Relaxed point defects in Nb4AlSb2 (I4/mcm)

Each is one defect in a periodic cell, named by the atoms that it adds and removes. Nearby atoms may have rearranged, and its site needn't be the most stable one. Unless it was free, the lattice is the bulk crystal's, which may come from another functional.

One interstitial O atom (Al2Nb8OSb4), relaxed in r2SCAN with the lattice free:
15
Lattice="0 0 5.0483 5.4225 -5.4224 -7.5725 5.2217 5.2218 7.5725" pbc="T T T"
Al 5.441 -5.383 -6.253
Al 5.441 -5.383 -3.729
Nb 6.286 -3.135 -2.467
Nb 4.586 -3.177 0.057
Sb 7.125 -1.695 0.057
O 4.131 -1.271 0.057
Nb 2.225 -0.816 0.057
Sb 3.948 -1.454 2.582
Nb 8.433 -0.927 2.582
Nb 2.267 0.884 2.582
Sb 6.858 1.456 2.582
Nb 8.476 0.887 5.106
Sb 3.707 1.723 5.106
Nb 6.289 3.074 5.106
Nb 4.475 3.031 7.63
